Relaxed surfaces of YLaO3 (Ibca)

Miller indices refer to the conventional cell with roughly a = 11.0 Å, b = 11.0 Å, c = 11.0 Å. A slab's termination, or an adsorbate's site, needn't be the most stable one. Unless it was free, the lattice is the bulk crystal's, which may come from another functional.

A (110) slab (16 La, 48 O and 16 Y atoms), relaxed in r2SCAN with the first 33 atoms held:
80
Lattice="9.527 0 0 -3.2339 8.9613 0 0 0 29.9183" pbc="T T F"
Y 1.458 2.321 12.102
O 6.858 6.508 12.078
Y 4.604 6.802 12.102
O 2.351 7.096 12.127
O 8.671 2.091 12.271
La -1.553 4.436 12.324
O 2.097 0.103 12.486
La 1.625 5.549 13.8
O 4.069 5.409 13.904
O 5.321 8.154 13.86
O 5.255 0.943 13.988
Y 4.389 3.145 14.051
O 2.024 3.213 14.115
Y -1.992 7.625 14.051
O 6.627 3.612 14.198
O -0.743 5.722 14.242
La 7.589 1.361 14.302
O -0.928 8.917 15.616
O 1.944 6.815 15.832
La 4.386 6.955 15.778
Y 4.609 0.108 16
O -0.73 2.569 15.976
Y 7.756 4.589 16
O 6.715 6.609 16.025
La 1.599 2.222 16.222
O 4.041 2.363 16.169
O 6.913 0.26 16.384
La -1.604 7.817 17.698
O 6.728 3.455 17.758
O -0.642 5.566 17.802
Y 7.976 1.552 17.949
Y 1.596 6.033 17.949
O 3.961 5.965 17.886
O 5.581 4.471 7.963
O 8.41 2.274 8.102
La 1.158 2.514 8.063
O 2.587 7.128 8.233
O 3.421 1.76 8.29
Y 7.747 4.482 8.406
La 4.84 6.606 8.414
Y 1.443 8.914 8.499
O -2.271 6.637 8.59
O 0.578 4.58 8.668
La 4.733 3.234 9.743
O 5.765 0.994 10.019
O 0.428 7.823 10.015
O 0.85 1.489 10.062
Y 1.689 5.937 10.076
Y 8.029 1.468 10.155
O 7.1 3.619 10.273
O 3.912 5.453 10.269
O 5.131 8.181 10.307
La -1.973 8.045 10.379
O 0.828 4.533 11.721
O 3.767 2.551 11.922
La 4.436 0.197 11.955
O 1.931 3.791 18.039
O 0.758 8.258 18.042
O 0.642 1.024 18.097
La 4.357 3.655 18.113
O 7.194 0.085 19.59
O 6.795 7.015 19.64
La 7.534 4.684 19.698
O 3.619 2.114 19.816
Y 1.334 2.375 19.914
O -0.892 2.643 19.916
Y 4.515 6.849 19.956
O 2.197 6.578 20.126
La 4.768 0.025 20.2
O 5.135 4.647 20.311
O 0.839 0.825 21.355
La 8.017 1.027 21.59
Y 4.22 3.2 21.561
O 2.094 3.779 21.614
Y -2.08 7.67 21.612
O -1.138 5.517 21.723
O 0.169 7.959 21.74
O 5.708 1.664 21.817
O 5.195 7.707 21.914
La 1.036 5.831 22.003

A (101) slab (16 La, 48 O and 16 Y atoms), relaxed in r2SCAN with the first 34 atoms held:
80
Lattice="9.527 0 0 3.0695 9.0189 0 0 0 29.701" pbc="T T F"
O 6.892 3.21 11.841
La 4.525 3.679 11.914
La 10.823 8.189 11.914
O 4.206 1.287 11.987
La 1.763 1.262 12.135
O 5.33 5.987 12.088
O 8.489 7.707 12.116
Y 8.141 2.418 13.582
O 8.818 4.686 13.609
O 11.789 6.716 13.566
O 5.54 8.618 13.789
Y 4.774 0.007 13.85
O 7.077 0.416 13.912
Y 1.545 4.517 13.85
O 0.828 2.317 14.135
O 3.799 4.348 14.092
Y 4.476 6.616 14.119
O 4.128 1.327 15.584
O 7.287 3.047 15.613
La 10.854 7.771 15.566
O 8.411 7.747 15.714
La 1.794 0.845 15.787
La 8.092 5.355 15.787
O 5.725 5.824 15.86
La 4.915 3.519 16.008
O 10.536 5.374 15.961
O 3.656 7.81 15.99
O 10.239 2.234 17.439
O 7.359 0.076 17.482
Y 4.994 0.165 17.455
Y 7.926 2.264 17.723
O 3.568 4.725 17.662
Y 4.697 6.773 17.723
O 5.826 8.822 17.785
La 4.539 3.196 7.921
O 10.243 5.943 7.996
O 4.068 7.585 7.96
La 1.829 0.798 8.12
La 8.118 5.288 8.124
O 2.244 3.131 8.182
O 6.806 3.403 8.337
La 11.315 7.998 8.284
O 4.248 1.057 8.396
O 9.158 1.156 8.493
O 7.061 6.713 9.588
O 4.157 4.573 9.695
Y 1.744 4.658 9.66
O 6.81 0.165 9.898
Y 7.905 2.204 9.943
Y 4.7 6.771 9.943
O 9.005 4.32 9.99
O 2.418 6.837 10.218
O 5.316 8.927 10.243
Y 7.662 8.877 10.259
O 2.07 3.689 11.738
La 7.69 5.502 11.706
O 8.95 1.215 11.758
Y 10.841 4.348 17.935
O 5.59 2.309 18.044
O 8.483 4.454 17.997
La 1.443 0.993 19.468
O 5.747 5.747 19.503
O 3.686 7.751 19.513
O 8.408 8.113 19.463
O 10.471 5.755 19.742
La 10.853 8.144 19.666
O 8.531 1.463 19.767
La 4.537 3.701 19.779
O 2.208 3.23 19.858
La 8.06 5.641 20.104
O 5.569 2.206 21.249
Y 5.006 6.967 21.204
O 2.593 0.159 21.251
Y 1.566 4.539 21.378
Y 7.872 8.946 21.404
Y 7.634 2.016 21.616
O 8.953 3.886 21.614
O 3.6 5.28 21.58
O 7.135 6.903 21.795
O 10.162 8.922 21.765

A (011) slab (16 La, 48 O and 16 Y atoms), relaxed in r2SCAN with the first 32 atoms held:
80
Lattice="9.527 0 0 -3.2235 8.965 0 0 0 29.8691" pbc="T T F"
La 4.71 3.005 11.986
La -1.666 7.488 11.986
O 2.267 3.121 12.082
O 7.038 3.391 12.166
O -0.318 5.452 12.195
Y 7.859 1.173 12.256
O 2.24 6.594 13.612
La 4.684 6.754 13.683
O -0.549 8.726 13.667
O -0.419 2.278 13.817
Y -1.447 4.367 13.934
Y 1.704 8.849 13.934
O 7.052 6.456 14.052
O 7.182 0.008 14.202
La 1.948 1.979 14.185
O 4.392 2.14 14.256
Y -1.227 7.561 15.613
O 6.951 3.282 15.674
O -0.406 5.343 15.703
O 4.365 5.613 15.787
La 8.298 1.246 15.883
La 1.923 5.729 15.883
O 0.987 7.988 15.978
O 1.143 0.667 16.091
O 2.348 3.407 16.062
Y 4.713 3.385 16.153
O -2.29 6.838 17.509
La 7.913 4.484 17.58
O 4.287 8.742 17.563
O 4.095 1.836 17.713
Y 1.781 2.097 17.831
Y 4.933 6.579 17.831
O 5.842 1.069 7.972
O 1.119 1.255 8.059
La 8.256 1.311 8.137
Y 5.135 3.163 8.102
La 1.916 5.742 8.141
O 0.301 7.373 8.131
O 4.155 5.14 8.294
O 7.17 3.511 8.381
O 5.474 8.098 8.439
Y -1.781 8.058 8.522
La 4.69 0.015 9.665
O 1.096 4.344 9.699
O 3.999 2.403 9.76
Y 4.885 6.632 9.948
Y 1.681 2.166 10.019
O 7.142 6.384 9.954
O 2.55 6.843 10.044
O 2.322 0.025 10.314
La -1.27 4.29 10.288
O -0.604 1.911 10.358
Y 1.942 5.349 11.724
O 5.627 0.71 11.845
O 4.262 5.33 11.794
O 5.503 8.072 11.796
O -0.521 2.371 17.913
La 1.972 8.685 18.005
O 5.567 4.396 18.114
O 2.657 6.322 18.149
Y 8.404 0.864 19.503
O 1.173 0.832 19.597
O -0.57 5.243 19.602
O 2.413 3.504 19.654
La -1.552 7.505 19.754
La 4.762 2.951 19.889
O 5.507 7.542 19.897
O 0.826 7.802 19.931
O 6.145 0.919 19.962
Y 1.657 5.616 20.166
O 8.654 2.23 21.216
O 5.902 4.372 21.35
La 1.515 2.302 21.494
Y -1.286 4.424 21.484
Y 1.874 8.798 21.464
O 2.949 6.851 21.612
O 3.765 1.519 21.675
O 0.851 4.447 21.917
La 5.254 6.426 21.884
O -1.971 6.592 21.859
